Relaxed structures from a DFT study of Zn on Ge's site at the 90° Shockley partial in Ge (Fd-3m)

They can include metastable forms and reference structures, such as a clean host or a free molecule. Learned potentials proposed many of the starting structures, and made any amorphous part.

The defect in the dipole's cell (Ge575Zn), relaxed in r2SCAN:
576
Lattice="19.6782 -19.7375 0.0104 21.9969 19.7375 -0.0297 0 0 16.0607" pbc="T T T"
Ge 20.499 -16.858 0.013
Ge 22.782 -16.022 0.013
Ge 15.73 -13.565 0.01
Ge 22.689 -13.56 0.008
Ge 18.049 -12.739 0.012
Ge 24.97 -12.695 0.006
Ge 11.015 -10.295 0.018
Ge 18.019 -10.269 0.008
Ge 24.942 -10.249 0.002
Ge 20.34 -9.451 0.006
Ge 20.372 -6.985 0.007
Ge 27.267 -6.991 -0.006
Ge 15.731 -6.158 0.002
Ge 22.696 -6.162 0.002
Ge 29.575 -6.191 0.015
Ge 8.613 -6.147 0.008
Ge 15.835 -3.688 0.003
Ge 22.805 -3.697 0.005
Ge 29.61 -3.744 0.024
Ge 3.83 -2.885 0.02
Ge 18.206 -2.876 0.002
Ge 25.137 -2.877 -0.006
Ge 18.523 -0.422 0.01
Ge 1.126 0.409 0.03
Ge 20.856 0.422 -0.011
Ge 35.519 2.821 0.001
Ge 7.671 2.917 -0.004
Ge 21.155 2.878 -0.001
Ge 14.36 3.022 0.018
Ge 30.62 3.589 0.036
Ge 23.502 3.707 -0.004
Ge 37.823 3.705 -0.007
Ge 16.663 3.768 0.003
Ge 30.648 6.092 0.011
Ge 16.727 6.206 0.007
Ge 23.608 6.173 -0.01
Ge 32.997 6.937 -0.012
Ge 19.034 7.008 -0.005
Ge 25.952 6.978 -0.004
Ge 12.151 9.459 -0.009
Ge 19.052 9.461 0.002
Ge 25.98 9.45 -0.014
Ge 14.449 10.254 0.028
Ge 21.363 10.272 -0.002
Ge 28.317 10.257 0.006
Ge 21.315 12.735 -0.01
Ge 28.291 12.736 -0.007
Ge 16.723 13.504 -0.015
Ge 23.624 13.552 -0.016
Ge 23.522 16.016 -0.014
Ge 18.895 16.837 -0.014
Ge 3.491 -0.419 0.082
Ge 7.949 0.447 0.072
Ge 14.433 12.688 0.058
Ge 31.921 -2.984 0.151
Ge 13.927 0.644 0.276
Ge 32.482 -0.641 0.679
Ge 11.605 0.649 1.305
Ge 34.791 -0.632 1.722
Ge 11.043 3.001 1.842
Ge 12.198 -6.083 1.942
Ge 12.235 -3.578 1.875
Ge 24.341 0.41 1.934
Ge 8.713 7.067 1.939
Ge 17.041 -16.853 2.02
Ge 19.337 -16.018 2.023
Ge 19.229 -13.558 2.016
Ge 26.12 -13.526 1.999
Ge 14.503 -12.795 2.016
Ge 21.533 -12.734 2.014
Ge 14.506 -10.297 2.008
Ge 21.499 -10.273 2.011
Ge 28.368 -10.247 1.983
Ge 16.842 -9.463 2.018
Ge 30.681 -9.494 2.004
Ge 9.841 -9.437 2.024
Ge 23.801 -9.44 2.011
Ge 30.681 -7.074 2.009
Ge 16.875 -6.982 2.021
Ge 23.832 -6.984 2.01
Ge 9.845 -6.927 2.012
Ge 19.218 -6.169 2.016
Ge 26.142 -6.169 2.002
Ge 5.033 -3.694 2.034
Ge 19.328 -3.699 2.021
Ge 26.238 -3.714 2.005
Ge 35.22 -3.02 2.01
Ge 21.675 -2.872 2.008
Ge 28.549 -2.91 2.041
Ge 7.355 -2.831 2.043
Ge 14.678 -2.814 1.988
Ge 21.969 -0.414 1.99
Ge 28.807 -0.446 1.957
Ge 17.492 0.427 2.04
Ge 39.366 0.419 1.986
Ge 4.261 2.884 2.014
Ge 17.722 2.886 2.017
Ge 24.659 2.867 1.993
Ge 34.17 3.533 1.998
Ge 20.044 3.71 2.01
Ge 27.053 3.652 1.986
Ge 6.507 3.767 1.981
Ge 13.273 3.899 1.999
Ge 27.126 6.135 1.995
Ge 34.157 6.055 1.99
Ge 20.151 6.171 2.009
Ge 13.301 6.305 2.013
Ge 29.49 6.924 2.036
Ge 15.613 7.035 2.016
Ge 22.474 6.994 2.005
Ge 29.508 9.43 2.013
Ge 15.611 9.464 2.028
Ge 22.5 9.46 2.006
Ge 17.907 10.275 2.011
Ge 24.826 10.272 2.001
Ge 17.869 12.723 2.009
Ge 24.794 12.742 2.001
Ge 20.16 13.551 2.001
Ge 27.117 13.572 2.003
Ge 20.05 16.005 1.992
Ge 22.333 16.84 1.992
Ge 22.013 19.305 2.001
Ge 32.97 -6.28 2.102
Ge 15.179 -0.383 2.087
Ge 4.667 0.43 2.088
Ge 31.71 2.765 2.111
Ge 32.953 -3.857 2.16
Ge 7.082 -0.359 2.197
Ge 31.101 0.356 2.414
Ge 11.742 -0.357 3.608
Ge 35.756 0.354 3.826
Ge 11.13 -2.765 3.909
Ge 38.169 -0.437 3.933
Ge 27.665 0.385 3.935
Ge 9.887 3.854 3.863
Ge 9.871 6.278 3.923
Ge 20.507 -16.854 4.03
Ge 22.788 -16.015 4.031
Ge 15.723 -13.583 4.019
Ge 22.685 -13.56 4.023
Ge 18.044 -12.752 4.022
Ge 24.974 -12.729 4.017
Ge 11.014 -10.302 4.023
Ge 18.02 -10.283 4.02
Ge 24.933 -10.282 4.016
Ge 20.34 -9.461 4.018
Ge 27.226 -9.466 4
Ge 13.339 -9.429 4.005
Ge 20.374 -6.996 4.018
Ge 27.232 -7.037 4.01
Ge 13.353 -6.923 3.984
Ge 29.543 -6.305 4.013
Ge 22.693 -6.166 4.016
Ge 8.683 -6.059 4.03
Ge 15.713 -6.13 4.025
Ge 29.57 -3.899 4.026
Ge 36.334 -3.773 4.042
Ge 22.802 -3.705 4.013
Ge 15.79 -3.647 4.034
Ge 8.671 -3.536 4.024
Ge 3.801 -2.895 4.033
Ge 18.183 -2.861 4.029
Ge 25.123 -2.884 4.006
Ge 3.474 -0.428 4.037
Ge 25.352 -0.426 3.98
Ge 1.147 0.418 4.011
Ge 20.873 0.42 4.032
Ge 28.163 2.819 4.035
Ge 35.482 2.825 3.979
Ge 14.296 2.911 3.983
Ge 21.168 2.878 4.017
Ge 7.62 3.017 4.014
Ge 16.608 3.714 4.02
Ge 23.517 3.703 4.002
Ge 37.805 3.684 3.988
Ge 16.705 6.17 4.024
Ge 23.621 6.175 4.016
Ge 32.997 6.926 4.009
Ge 19.016 6.984 4.019
Ge 25.968 6.983 4.003
Ge 12.16 7.072 4.017
Ge 19.042 9.44 4.017
Ge 12.146 9.491 4.02
Ge 25.999 9.466 4.014
Ge 14.459 10.243 4.04
Ge 21.352 10.261 4.01
Ge 28.342 10.291 4.014
Ge 21.307 12.723 4.013
Ge 28.338 12.789 4.007
Ge 16.723 13.519 4.027
Ge 23.613 13.542 4.011
Ge 23.502 16.003 4
Ge 18.902 16.849 3.997
Ge 18.502 -0.406 4.088
Ge 14.035 0.448 4.065
Ge 30.607 3.579 4.146
Ge 30.642 6.084 4.079
Ge 14.45 12.666 4.075
Ge 31.8 -3.003 4.182
Ge 8.047 0.627 4.3
Ge 31.237 -0.65 4.718
Ge 10.359 0.639 5.341
Ge 28.915 -0.641 5.748
Ge 34.891 -0.454 5.95
Ge 39.348 0.405 5.941
Ge 10.922 2.981 5.871
Ge 17.011 -16.866 6.031
Ge 19.316 -16.033 6.036
Ge 19.217 -13.569 6.033
Ge 26.12 -13.51 6.039
Ge 14.549 -12.742 6.026
Ge 21.523 -12.746 6.032
Ge 14.525 -10.263 6.012
Ge 21.487 -10.284 6.03
Ge 28.382 -10.257 6.002
Ge 23.79 -9.459 6.023
Ge 30.684 -9.462 6.04
Ge 9.849 -9.443 6.029
Ge 16.858 -9.448 6.024
Ge 16.889 -6.977 6.022
Ge 23.813 -7.007 6.025
Ge 30.68 -7.04 6.045
Ge 9.848 -6.938 6.033
Ge 19.229 -6.167 6.023
Ge 26.119 -6.204 6.017
Ge 12.193 -6.09 6.008
Ge 26.181 -3.765 6.02
Ge 5.017 -3.717 6.03
Ge 19.341 -3.703 6.024
Ge 12.223 -3.587 5.983
Ge 28.484 -3.02 6.007
Ge 21.687 -2.873 6.021
Ge 35.173 -2.923 6.029
Ge 7.319 -2.825 6.021
Ge 21.986 -0.417 6.033
Ge 24.32 0.42 6.009
Ge 4.267 2.897 6.028
Ge 17.709 2.879 6.032
Ge 24.638 2.874 6.019
Ge 13.232 3.743 6
Ge 20.04 3.705 6.021
Ge 27.007 3.694 6.018
Ge 34.311 3.666 6.024
Ge 6.519 3.791 6.043
Ge 34.226 6.143 6.013
Ge 13.27 6.189 6.009
Ge 20.154 6.172 6.032
Ge 27.105 6.167 6.03
Ge 8.731 7.046 5.958
Ge 15.577 6.989 6.033
Ge 22.48 6.995 6.029
Ge 15.588 9.431 6.041
Ge 22.476 9.47 6.033
Ge 29.514 9.456 6.024
Ge 17.889 10.238 6.025
Ge 24.818 10.249 6.03
Ge 17.877 12.685 6.017
Ge 24.789 12.722 6.02
Ge 20.158 13.556 6.02
Ge 27.107 13.552 6.015
Ge 20.056 16.015 6.005
Ge 22.343 16.841 6.012
Ge 22.035 19.312 5.982
Ge 32.981 -6.268 6.089
Ge 32.954 -3.845 6.141
Ge 14.633 -2.813 6.067
Ge 6.803 -0.386 6.13
Ge 4.499 0.427 6.069
Ge 17.321 0.433 6.096
Ge 31.987 2.802 6.136
Ge 29.463 6.968 6.051
Ge 14.896 -0.345 6.204
Ge 32.614 0.389 6.432
Ge 10.229 -0.389 7.62
Ge 27.947 0.35 7.849
Ge 10.854 -2.802 7.915
Ge 36.038 0.38 7.924
Ge 9.89 3.842 7.912
Ge 20.499 -16.859 8.045
Ge 22.783 -16.022 8.044
Ge 15.729 -13.565 8.041
Ge 22.689 -13.56 8.039
Ge 18.048 -12.739 8.042
Ge 24.97 -12.695 8.037
Ge 11.009 -10.294 8.045
Ge 18.017 -10.269 8.039
Ge 24.944 -10.249 8.034
Ge 13.345 -9.454 8.023
Ge 20.338 -9.451 8.037
Ge 27.246 -9.433 8.009
Ge 13.377 -6.965 8
Ge 20.371 -6.985 8.038
Ge 27.268 -6.991 8.025
Ge 15.73 -6.159 8.031
Ge 22.695 -6.162 8.033
Ge 29.577 -6.191 8.047
Ge 8.615 -6.145 8.038
Ge 36.325 -3.801 8.01
Ge 8.532 -3.668 8.029
Ge 15.833 -3.689 8.033
Ge 22.804 -3.696 8.035
Ge 18.204 -2.879 8.031
Ge 25.136 -2.874 8.025
Ge 18.522 -0.424 8.04
Ge 25.521 -0.426 7.957
Ge 38.34 -0.44 7.985
Ge 20.855 0.42 8.018
Ge 28.205 2.819 7.986
Ge 35.52 2.818 8.032
Ge 7.672 2.919 8.025
Ge 21.157 2.877 8.035
Ge 14.36 3.021 8.048
Ge 23.503 3.704 8.02
Ge 37.823 3.705 8.024
Ge 16.662 3.768 8.037
Ge 30.646 6.094 8.044
Ge 16.735 6.207 8.039
Ge 9.866 6.264 7.967
Ge 32.995 6.938 8.018
Ge 12.166 7.038 8.012
Ge 19.039 7.017 8.044
Ge 25.938 6.993 8.032
Ge 12.162 9.459 8.019
Ge 19.081 9.475 8.016
Ge 28.329 10.255 8.025
Ge 21.315 12.7 8.009
Ge 28.296 12.736 8.029
Ge 16.732 13.499 8.019
Ge 23.621 13.538 8.036
Ge 23.525 16.005 8.019
Ge 18.901 16.827 8.017
Ge 29.611 -3.744 8.055
Ge 3.831 -2.886 8.053
Ge 3.492 -0.419 8.112
Ge 1.127 0.408 8.061
Ge 7.951 0.45 8.101
Ge 30.618 3.591 8.067
Ge 23.597 6.168 8.061
Ge 25.998 9.471 8.057
Ge 21.395 10.242 8.082
Ge 14.465 10.252 8.057
Ge 14.44 12.686 8.087
Ge 31.923 -2.985 8.182
Ge 13.926 0.643 8.307
Ge 32.483 -0.641 8.711
Ge 11.604 0.649 9.336
Ge 34.793 -0.635 9.753
Ge 12.233 -3.58 9.906
Ge 11.044 3.002 9.873
Ge 19.228 -13.558 10.047
Ge 26.122 -13.526 10.029
Ge 14.5 -12.795 10.047
Ge 21.532 -12.735 10.044
Ge 14.5 -10.297 10.039
Ge 21.498 -10.273 10.041
Ge 28.376 -10.247 10.013
Ge 16.837 -9.464 10.048
Ge 30.691 -9.494 10.033
Ge 23.801 -9.44 10.042
Ge 30.685 -7.075 10.039
Ge 23.832 -6.984 10.041
Ge 9.845 -6.927 10.042
Ge 19.216 -6.169 10.046
Ge 26.142 -6.168 10.033
Ge 12.197 -6.084 9.973
Ge 26.237 -3.711 10.035
Ge 35.225 -3.024 10.039
Ge 21.674 -2.872 10.039
Ge 14.675 -2.819 10.018
Ge 21.969 -0.412 10.021
Ge 28.806 -0.446 9.987
Ge 24.34 0.413 9.965
Ge 39.367 0.414 10.017
Ge 4.261 2.884 10.045
Ge 17.716 2.872 10.047
Ge 24.656 2.871 10.024
Ge 34.168 3.532 10.029
Ge 20.028 3.7 10.041
Ge 27.049 3.659 10.017
Ge 6.508 3.767 10.011
Ge 13.274 3.899 10.029
Ge 27.119 6.143 10.026
Ge 34.155 6.055 10.021
Ge 20.182 6.155 10.04
Ge 13.305 6.306 10.043
Ge 15.616 7.036 10.046
Ge 8.716 7.067 9.969
Ge 22.457 7.056 10.033
Ge 29.509 9.434 10.044
Zn 22.519 9.466 10.039
Ge 24.77 10.245 10.029
Ge 17.932 10.263 10.041
Ge 17.882 12.713 10.038
Ge 24.825 12.709 10.032
Ge 20.179 13.531 10.032
Ge 27.12 13.585 10.033
Ge 20.054 15.989 10.022
Ge 22.336 16.833 10.023
Ge 22.014 19.301 10.031
Ge 17.04 -16.857 10.051
Ge 19.336 -16.019 10.053
Ge 9.84 -9.438 10.055
Ge 16.873 -6.982 10.052
Ge 32.976 -6.284 10.132
Ge 5.045 -3.686 10.065
Ge 19.326 -3.698 10.052
Ge 28.549 -2.909 10.071
Ge 7.363 -2.822 10.074
Ge 15.174 -0.39 10.117
Ge 4.669 0.429 10.118
Ge 17.485 0.417 10.07
Ge 31.708 2.766 10.142
Ge 29.485 6.928 10.066
Ge 15.63 9.466 10.058
Ge 32.957 -3.859 10.19
Ge 7.087 -0.353 10.227
Ge 31.101 0.357 10.444
Ge 11.741 -0.357 11.639
Ge 11.131 -2.765 11.941
Ge 35.758 0.351 11.856
Ge 9.888 3.854 11.894
Ge 15.722 -13.584 12.049
Ge 24.974 -12.73 12.047
Ge 18.018 -10.283 12.05
Ge 24.935 -10.283 12.045
Ge 20.338 -9.461 12.048
Ge 27.229 -9.466 12.028
Ge 13.335 -9.429 12.038
Ge 20.374 -6.995 12.048
Ge 27.233 -7.037 12.039
Ge 13.351 -6.924 12.015
Ge 29.544 -6.306 12.042
Ge 22.692 -6.165 12.045
Ge 22.801 -3.703 12.043
Ge 25.122 -2.881 12.037
Ge 25.351 -0.421 12.013
Ge 38.171 -0.444 11.964
Ge 1.147 0.417 12.041
Ge 27.664 0.388 11.966
Ge 35.482 2.823 12.009
Ge 14.296 2.91 12.014
Ge 21.169 2.878 12.043
Ge 7.621 3.019 12.046
Ge 16.607 3.715 12.047
Ge 23.517 3.704 12.037
Ge 37.805 3.683 12.018
Ge 23.608 6.175 12.007
Ge 9.873 6.279 11.954
Ge 32.995 6.926 12.04
Ge 19.019 6.996 12.031
Ge 25.954 7 12.028
Ge 12.162 7.072 12.046
Ge 26.014 9.488 12.001
Ge 21.38 10.231 11.984
Ge 28.344 12.789 12.032
Ge 23.608 13.526 12.02
Ge 23.504 15.991 12.028
Ge 18.906 16.84 12.026
Ge 20.507 -16.855 12.06
Ge 22.788 -16.015 12.061
Ge 22.685 -13.56 12.052
Ge 18.043 -12.752 12.052
Ge 11.008 -10.301 12.057
Ge 8.684 -6.057 12.062
Ge 15.711 -6.131 12.057
Ge 29.571 -3.9 12.056
Ge 36.336 -3.778 12.073
Ge 15.788 -3.649 12.065
Ge 8.674 -3.535 12.054
Ge 3.802 -2.896 12.059
Ge 18.181 -2.863 12.06
Ge 3.474 -0.429 12.067
Ge 18.501 -0.408 12.118
Ge 14.034 0.447 12.095
Ge 20.872 0.419 12.064
Ge 28.16 2.821 12.063
Ge 30.64 6.086 12.107
Ge 16.712 6.171 12.052
Ge 12.155 9.491 12.053
Ge 19.068 9.458 12.067
Ge 14.472 10.241 12.071
Ge 28.351 10.291 12.054
Ge 14.455 12.664 12.106
Ge 21.302 12.689 12.056
Ge 16.73 13.514 12.053
Ge 31.801 -3.004 12.211
Ge 30.605 3.581 12.176
Ge 8.048 0.63 12.332
Ge 31.237 -0.651 12.746
Ge 10.359 0.639 13.373
Ge 28.915 -0.642 13.776
Ge 10.922 2.981 13.903
Ge 14.526 -10.263 14.043
Ge 28.382 -10.258 14.031
Ge 26.119 -6.204 14.046
Ge 12.193 -6.091 14.04
Ge 26.181 -3.765 14.049
Ge 12.223 -3.588 14.015
Ge 28.484 -3.02 14.036
Ge 7.319 -2.826 14.05
Ge 34.89 -0.454 13.98
Ge 24.32 0.421 14.044
Ge 39.348 0.405 13.971
Ge 13.232 3.743 14.03
Ge 20.039 3.706 14.047
Ge 27.007 3.695 14.048
Ge 34.226 6.143 14.042
Ge 13.269 6.189 14.04
Ge 20.153 6.173 14.042
Ge 27.105 6.167 14.041
Ge 8.731 7.046 13.988
Ge 22.478 6.998 14.032
Ge 22.473 9.472 14.034
Ge 24.816 10.249 14.025
Ge 24.788 12.722 14.031
Ge 20.156 13.557 14.04
Ge 27.107 13.552 14.038
Ge 20.054 16.016 14.045
Ge 22.342 16.84 14.035
Ge 22.034 19.312 14.011
Ge 17.011 -16.867 14.061
Ge 19.316 -16.033 14.065
Ge 19.217 -13.569 14.063
Ge 26.12 -13.51 14.069
Ge 14.549 -12.742 14.056
Ge 21.523 -12.746 14.061
Ge 21.487 -10.284 14.059
Ge 23.79 -9.459 14.051
Ge 30.684 -9.462 14.068
Ge 9.847 -9.444 14.072
Ge 16.858 -9.448 14.055
Ge 16.889 -6.977 14.053
Ge 23.813 -7.007 14.054
Ge 30.68 -7.041 14.075
Ge 9.847 -6.938 14.064
Ge 32.981 -6.268 14.117
Ge 19.229 -6.167 14.054
Ge 5.016 -3.717 14.057
Ge 19.341 -3.703 14.055
Ge 21.687 -2.873 14.052
Ge 35.172 -2.924 14.057
Ge 14.633 -2.813 14.098
Ge 21.986 -0.417 14.065
Ge 4.498 0.427 14.099
Ge 17.321 0.433 14.127
Ge 4.267 2.897 14.059
Ge 17.709 2.878 14.058
Ge 24.638 2.877 14.052
Ge 34.31 3.666 14.053
Ge 6.518 3.791 14.074
Ge 15.576 6.99 14.058
Ge 29.463 6.968 14.082
Ge 15.586 9.431 14.086
Ge 29.512 9.456 14.062
Ge 17.885 10.238 14.052
Ge 17.876 12.686 14.051
Ge 32.954 -3.846 14.171
Ge 6.802 -0.386 14.159
Ge 14.896 -0.345 14.234
Ge 31.986 2.802 14.165
Ge 32.613 0.389 14.461
Ge 10.228 -0.391 15.652
Ge 10.852 -2.804 15.946
Ge 27.948 0.348 15.878
Ge 9.888 3.841 15.943
Ge 27.244 -9.433 16.038
Ge 13.379 -6.965 16.031
Ge 36.322 -3.796 16.043
Ge 25.524 -0.43 15.988
Ge 38.337 -0.433 16.016
Ge 36.036 0.383 15.954
Ge 28.208 2.818 16.014
Ge 9.864 6.263 15.998
Ge 12.163 7.037 16.041
Ge 13.349 -9.454 16.056
Ge 8.529 -3.67 16.059
